Relaxed surfaces of BaInGe4N7 (P63mc)

Miller indices refer to the conventional cell with roughly a = 6.3 Å, c = 10.2 Å. A slab's termination, or an adsorbate's site, needn't be the most stable one. Unless it was free, the lattice is the bulk crystal's, which may come from another functional.

A (0001) slab (4 Ba, 16 Ge, 4 In and 28 N atoms), relaxed in r2SCAN with the first 28 atoms held:
52
Lattice="6.2042 0 0 -3.1021 5.373 0 0 0 35.2697" pbc="T T F"
In 3.102 1.791 12.23
Ge 0 0 12.946
N 1.495 0.863 13.526
N 4.709 0.863 13.526
Ba 0 3.582 13.496
N 3.102 3.647 13.526
Ge 1.613 0.931 15.354
Ge 4.591 0.931 15.354
Ge 3.102 3.51 15.354
N 3.102 0.044 15.964
N 1.589 2.664 15.964
N 4.615 2.664 15.964
N 0 0 16.053
In 0 3.582 17.277
Ge 0 0 17.993
Ba 3.102 1.791 18.542
N 0 1.726 18.573
N -1.607 4.51 18.573
N 1.607 4.51 18.573
Ge 0 1.863 20.401
Ge -1.489 4.442 20.401
Ge 1.489 4.442 20.401
N -1.513 2.709 21.011
N 1.513 2.709 21.011
N 0 5.329 21.011
N 0 0 21.1
In 3.102 1.791 22.323
Ge 0 0 23.039
Ge 0 0 8.207
N 0 1.754 8.454
Ba 3.102 1.791 8.479
N -1.583 4.496 8.454
N 1.583 4.496 8.454
Ge 0 1.873 10.285
Ge -1.48 4.436 10.285
Ge 1.48 4.436 10.285
N -1.516 2.707 10.91
N 1.516 2.707 10.91
N 0 5.333 10.91
N 0 0 11.036
Ba 0 3.582 23.462
N 1.505 0.869 23.621
N 4.699 0.869 23.621
N 3.102 3.635 23.621
Ge 1.551 0.896 25.469
Ge 4.653 0.896 25.469
Ge 3.102 3.582 25.469
N 3.102 0.057 26.016
N 1.601 2.658 26.016
N 4.604 2.658 26.016
N 0 0 26.099
In 0 3.582 26.944

A (11-20) slab (8 Ba, 32 Ge, 8 In and 56 N atoms), relaxed in r2SCAN:
104
Lattice="10.093 0 0 0 10.746 0 0 0 28.3209" pbc="T T F"
N 5.026 0.676 7.996
N 10.072 10.07 7.996
N 7.664 2.645 8.111
N 2.618 8.101 8.111
Ge 6.694 1.135 8.201
Ge 1.648 9.611 8.201
Ba 10.004 1.661 9.363
Ba 4.957 9.085 9.363
N 7.518 0.024 9.525
Ge 6.97 3.566 9.5
N 5.092 3.655 9.52
N 0.046 7.091 9.52
Ge 1.923 7.18 9.5
N 2.471 10.722 9.525
In 3.921 1.668 9.562
N 7.608 5.345 9.578
N 2.562 5.402 9.578
In 8.967 9.079 9.562
Ge 4.355 5.222 9.746
Ge 9.401 5.524 9.746
N 0.056 4.316 10.801
N 5.102 6.43 10.801
Ge 6.939 0.915 11.041
N 2.516 2.685 11.022
Ge 1.884 4.417 11.027
Ge 6.931 6.329 11.027
N 7.563 8.061 11.022
Ge 1.893 9.831 11.041
N 7.449 2.67 11.087
N 2.402 8.076 11.087
N 5.11 0.868 11.226
N 0.064 9.878 11.226
N 2.446 5.32 12.547
N 7.493 5.426 12.547
N 0.053 1.745 12.623
Ge 1.884 1.867 12.558
In 8.797 3.558 12.579
In 3.751 7.188 12.579
Ge 6.931 8.879 12.558
N 5.1 9.001 12.623
N 2.571 0.004 12.656
Ge 9.554 0.025 12.677
Ba 5.094 3.506 12.672
Ba 0.048 7.241 12.672
Ge 4.507 10.721 12.677
N 7.618 10.742 12.656
Ge 1.862 4.453 14.042
Ge 6.909 6.293 14.042
N 2.491 2.724 14.072
N 0.026 4.545 14.129
N 5.072 6.201 14.129
N 7.537 8.022 14.072
N 5.072 0.828 14.192
N 7.537 2.649 14.249
N 2.491 8.097 14.249
N 0.026 9.919 14.192
Ge 6.909 0.92 14.279
Ge 1.862 9.826 14.279
Ba 0.048 1.868 15.648
Ge 4.507 5.348 15.644
Ge 9.554 5.398 15.644
Ba 5.094 8.879 15.648
In 3.751 1.815 15.742
N 5.1 3.628 15.698
N 2.571 5.377 15.665
N 7.618 5.369 15.665
N 0.053 7.118 15.698
In 8.797 8.931 15.742
N 7.493 0.053 15.773
Ge 6.931 3.506 15.763
Ge 1.884 7.24 15.763
N 2.446 10.693 15.773
N 0.064 4.505 17.095
N 5.11 6.241 17.095
N 2.402 2.703 17.234
N 7.449 8.043 17.234
Ge 6.931 0.956 17.294
N 7.563 2.688 17.299
Ge 1.893 4.458 17.28
Ge 6.939 6.288 17.28
N 2.516 8.058 17.299
Ge 1.884 9.79 17.294
N 5.102 1.057 17.52
N 0.056 9.689 17.52
Ge 9.401 0.151 18.575
Ge 4.355 10.595 18.575
N 2.562 0.029 18.743
N 7.608 10.718 18.743
N 0.046 1.718 18.801
Ge 1.923 1.807 18.821
In 8.967 3.706 18.759
N 2.471 5.349 18.796
N 7.518 5.397 18.796
In 3.921 7.041 18.759
Ge 6.97 8.939 18.821
N 5.092 9.028 18.801
Ba 4.957 3.712 18.958
Ba 10.004 7.034 18.958
Ge 1.648 4.238 20.12
Ge 6.694 6.508 20.12
N 2.618 2.728 20.21
N 7.664 8.018 20.21
N 10.072 4.697 20.325
N 5.026 6.049 20.325

A (0001) slab (8 Ba, 32 Ge, 8 In and 56 N atoms), relaxed in r2SCAN with the first 64 atoms held:
104
Lattice="6.2042 0 0 0 10.746 0 0 0 35.986" pbc="T T F"
In 3.102 1.791 12.23
In 0 7.164 12.23
Ge 0 0 12.946
Ge 3.102 5.373 12.946
N 1.495 0.863 13.526
N 4.709 0.863 13.526
Ba 0 3.582 13.496
N 3.102 3.647 13.526
N 1.607 6.236 13.526
N 4.597 6.236 13.526
N 0 9.02 13.526
Ba 3.102 8.955 13.496
Ge 1.613 0.931 15.354
Ge 4.591 0.931 15.354
Ge 3.102 3.51 15.354
Ge 1.489 6.304 15.354
Ge 4.715 6.304 15.354
Ge 0 8.883 15.354
N 3.102 0.044 15.964
N 1.589 2.664 15.964
N 4.615 2.664 15.964
N 0 5.417 15.964
N 1.513 8.037 15.964
N 4.691 8.037 15.964
N 0 0 16.053
N 3.102 5.373 16.053
In 0 3.582 17.277
In 3.102 8.955 17.277
Ge 0 0 17.993
Ge 3.102 5.373 17.993
Ba 3.102 1.791 18.542
Ba 0 7.164 18.542
N 0 1.726 18.573
N 1.607 4.51 18.573
N 4.597 4.51 18.573
N 3.102 7.099 18.573
N 1.495 9.883 18.573
N 4.709 9.883 18.573
Ge 0 1.863 20.401
Ge 1.489 4.442 20.401
Ge 4.715 4.442 20.401
Ge 3.102 7.236 20.401
Ge 1.613 9.815 20.401
Ge 4.591 9.815 20.401
N 1.513 2.709 21.011
N 4.691 2.709 21.011
N 0 5.329 21.011
N 1.589 8.082 21.011
N 4.615 8.082 21.011
N 3.102 10.702 21.011
N 0 0 21.1
N 3.102 5.373 21.1
In 3.102 1.791 22.323
In 0 7.164 22.323
Ge 0 0 23.039
Ge 3.102 5.373 23.039
N 1.495 0.863 23.619
N 4.709 0.863 23.619
Ba 0 3.582 23.589
N 3.102 3.647 23.619
N 1.607 6.236 23.619
N 4.597 6.236 23.619
N 0 9.02 23.619
Ba 3.102 8.955 23.589
N 3.102 4.918 7.874
Ge 0 10.719 8.196
N 0 1.741 8.422
N 1.931 4.8 8.41
N 4.274 4.8 8.41
Ba 3.102 1.646 8.467
Ba 0 7.156 8.475
N 1.517 9.826 8.454
N 4.688 9.826 8.454
Ge 3.102 7.223 10.173
Ge 0 1.896 10.256
Ge 1.572 4.472 10.264
Ge 4.633 4.472 10.264
Ge 1.615 9.797 10.299
Ge 4.589 9.797 10.299
N 0 5.361 10.672
N 1.537 2.722 10.837
N 4.667 2.722 10.837
N 1.589 8.076 10.923
N 4.615 8.076 10.923
N 3.102 10.72 10.878
N 0 0.02 11.022
N 3.102 5.375 11.081
Ge 1.489 6.335 25.43
Ge 4.716 6.335 25.43
Ge 1.572 0.852 25.494
Ge 4.632 0.852 25.494
Ge 3.102 3.52 25.473
Ge 0 8.967 25.464
N 1.574 2.655 26.003
N 4.631 2.655 26.003
N 0 5.398 25.98
N 1.511 8.063 25.956
N 4.693 8.063 25.956
N 0 10.744 26.105
N 3.102 10.706 26.063
N 3.102 5.435 26.173
In 0 3.58 27.088
In 3.102 8.797 27.195
Ge 3.102 5.91 28.118

A (11-23) slab (10 Ba, 40 Ge, 10 In and 70 N atoms), relaxed in r2SCAN with the first 49 atoms held:
130
Lattice="10.746 0 0 5.373 13.7287 0 0 0 27.0284" pbc="T T F"
N 4.51 0.618 11.672
Ba 3.582 7.422 11.693
N 9.02 7.444 11.714
N 9.883 0.542 11.755
Ge 7.236 2.975 11.813
Ge 11.677 9.882 11.767
Ge 6.304 9.798 11.858
In 8.955 12.305 11.976
N 10.702 3.424 12.226
N 13.41 10.314 12.198
N 5.373 3.489 12.287
N 8.037 10.262 12.254
Ge 5.373 12.831 12.461
N 11.609 6.431 12.813
Ba 12.537 13.235 12.834
Ge 9.815 1.966 12.907
N 6.236 6.355 12.895
N 7.099 13.257 12.854
Ge 4.442 1.882 12.999
Ge 8.883 8.788 12.953
In 1.791 4.389 13.116
N 8.082 2.398 13.338
N 2.709 2.346 13.395
N 5.417 9.237 13.366
N 10.746 9.302 13.427
Ge 5.373 4.915 13.601
N 3.647 5.341 13.994
Ba 8.955 5.319 13.974
Ge 6.304 7.779 14.048
N 9.883 12.168 14.036
N 15.256 12.244 13.953
Ge 1.863 0.872 14.093
Ge 11.677 7.695 14.139
In 14.328 10.202 14.256
N 5.329 1.321 14.507
N 8.037 8.211 14.479
N 13.41 8.159 14.535
N 10.746 1.386 14.567
Ge 10.746 10.728 14.742
N 6.236 4.328 15.093
Ba 7.164 11.132 15.114
N 12.472 11.154 15.135
N 11.609 4.252 15.176
Ge 3.51 6.685 15.234
Ge 9.815 13.592 15.188
Ge 15.188 13.508 15.279
In 7.164 2.286 15.397
N 2.709 0.295 15.619
N 10.79 7.134 15.647
Ge 9.689 6.285 8.1
Ge 9.184 13.094 8.095
N 11.32 10.461 8.315
Ge 11.02 2.211 8.42
Ba 7.042 3.78 8.428
N 6.346 10.673 8.359
N 1.65 3.317 8.545
Ge 4.422 6.688 8.617
N 0.137 0.341 8.749
N 8.107 6.527 8.718
N 2.585 6.555 8.747
In 12.532 8.785 8.751
Ge 5.375 9.299 9.046
Ge 6.399 12.349 9.012
N 10.836 13.43 8.952
N 9.506 2.763 9.249
N 4.704 2.629 9.422
Ge 12.512 4.963 9.444
Ba 8.919 9.632 9.355
Ge 11.666 11.832 9.467
N 14.406 9.516 9.563
N 8.108 12.69 9.607
In 8.905 0.582 9.848
N 5.28 5.544 9.786
N 13.389 12.371 10.016
Ge 5.428 1.113 10.13
N 10.772 5.508 10.053
Ge 4.434 4.04 10.501
N 6.264 8.563 10.489
N 7.127 1.58 10.629
Ba 2.077 1.571 10.749
Ge 9.799 3.996 10.669
In 7.205 6.53 10.737
N 11.633 8.391 10.684
Ge 14.305 10.96 10.71
N 2.73 4.504 10.981
N 8.054 4.447 11.098
N 10.782 11.334 11.119
N 5.36 11.417 11.214
Ge 10.733 6.941 11.296
N 8.078 0.261 15.732
N 5.404 7.185 15.731
Ge 10.705 2.836 15.904
Ba 3.556 3.279 16.23
N 8.972 3.216 16.304
Ge 11.631 5.681 16.348
N 9.896 10.089 16.298
Ge 6.353 5.606 16.415
In 8.86 8.025 16.441
N 4.566 10.057 16.397
Ge 12.66 12.469 16.427
N 2.634 6.08 16.703
N 8.091 6.035 16.793
N 5.347 13.011 16.801
N 10.714 12.992 16.885
Ge 5.306 8.553 17.227
Ba 12.791 9.058 17.401
N 11.517 2.273 17.538
N 7.134 9.061 17.511
Ge 9.758 11.428 17.46
In 1.748 0.236 17.603
Ge 8.972 4.614 17.582
Ge 15.237 11.494 17.608
N 5.432 4.818 17.826
N 10.746 5.125 17.915
N 6.316 1.847 17.988
N 13.462 11.942 17.955
Ge 4.924 0.754 18.148
Ba 8.94 1.059 18.471
Ge 6.508 3.572 18.546
Ge 11.932 3.795 18.513
N 4.195 7.973 18.495
Ge 7.032 10.533 18.55
N 8.407 11.73 18.518
N 3.334 1.132 18.628
In 3.703 5.97 18.631
N 8.189 3.78 19.019
N 2.753 4.163 19.13
N 5.586 11.372 19.071
N 10.499 8.159 19.649
N 9.909 7.796 20.494

A (10-12) slab (6 Ba, 24 Ge, 6 In and 42 N atoms), relaxed in r2SCAN with the first 33 atoms held:
78
Lattice="6.2042 0 0 0 14.7426 0 0 0 28.7288" pbc="T T F"
Ba 0 0.846 12.167
N 3.102 0.819 12.233
Ge 3.102 10.742 12.344
N 1.495 7.561 12.824
N 4.709 7.561 12.824
Ge 0 6.536 12.992
Ge 3.102 13.907 12.992
N 1.589 3.204 13.338
N 4.615 3.204 13.338
N 1.589 10.544 13.368
N 4.615 10.544 13.368
Ge 3.102 2.17 13.472
In 0 12.111 13.696
N 1.607 13.675 14.006
N 4.597 13.675 14.006
Ge 1.613 8.863 14.11
Ge 4.591 8.863 14.11
Ba 3.102 5.606 14.619
N 0 5.674 14.596
In 0 3.434 14.922
N 0 1.198 15.222
N 3.102 8.634 15.162
N 3.102 1.291 15.257
N 0 8.662 15.257
Ge 1.489 0.134 15.385
Ge 4.715 0.134 15.385
Ba 3.102 11.672 15.845
N 0 11.645 15.912
Ge 0 6.826 16.022
N 1.607 3.645 16.502
N 4.597 3.645 16.502
Ge 3.102 2.619 16.671
Ge 0 9.99 16.671
N 0 1.745 7.929
Ge 0 0.222 8.822
N 1.504 11.311 9.312
N 4.701 11.311 9.312
Ge 0 2.796 9.362
Ge 3.102 10.61 9.46
N 1.53 14.475 9.65
N 4.674 14.475 9.65
In 3.102 1.317 10.1
N 1.506 2.919 10.321
N 4.698 2.919 10.321
Ge 1.484 12.778 10.376
Ge 4.72 12.778 10.376
N 3.102 9.404 10.863
Ba 0 9.658 10.932
In 3.102 7.305 11.491
N 0 12.63 11.458
N 3.102 5.188 11.599
N 3.102 12.581 11.57
Ge 1.557 4.144 11.719
Ge 4.647 4.144 11.719
N 0 5.201 11.665
N 1.52 6.658 17.024
N 4.684 6.658 17.024
N 1.47 14.02 16.978
N 4.734 14.02 16.978
Ge 0 12.951 17.2
In 3.102 8.222 17.479
N 1.532 9.836 17.65
N 4.672 9.836 17.65
Ge 1.475 4.986 17.791
Ge 4.729 4.986 17.791
N 3.102 1.69 18.279
Ba 0 1.884 18.263
In 3.102 14.297 18.329
N 3.102 12.179 18.846
N 0 4.697 18.853
N 0 12.155 18.884
Ge 1.568 11.112 19.078
Ge 4.636 11.112 19.078
Ba 0 7.777 19.603
N 3.102 7.542 19.664
Ge 3.102 9.132 20.456
N 1.534 9.999 20.524
N 4.67 9.999 20.524
